Relaxed crystal structures

LiFeSiO4 (Pc), relaxed in r2SCAN+U:
{"group": "Pn", "cell": {"a": 6.633, "b": 5.151, "c": 5.011, "beta": 90.26}, "sites": [["Fe", "2a", 0.125, 0.8232, 0], ["Si", "2a", 0.3737, 0.3165, 0.0021], ["Li", "2a", 0.123, 0.1825, 0.4977], ["O", "2a", 0.1756, 0.1659, 0.8853], ["O", "2a", 0.3608, 0.6252, 0.9374], ["O", "2a", 0.0726, 0.8166, 0.3689], ["O", "2a", 0.8843, 0.7335, 0.8237]]}

LiFeSiO4 (I-4), relaxed in r2SCAN+U:
{"group": "I-4", "cell": {"a": 4.699, "c": 7.723}, "sites": [["Fe", "2a", 0, 0, 0], ["Li", "2b", 0, 0, 0.5], ["Si", "2c", 0, 0.5, 0.25], ["O", "8g", 0.1862, 0.2883, 0.127]]}

KFeSiO4 (I-4), relaxed in r2SCAN+U:
{"group": "I-4", "cell": {"a": 5.438, "c": 7.773}, "sites": [["Fe", "2a", 0, 0, 0], ["K", "2b", 0, 0, 0.5], ["Si", "2c", 0, 0.5, 0.25], ["O", "8g", 0.0936, 0.2706, 0.1331]]}
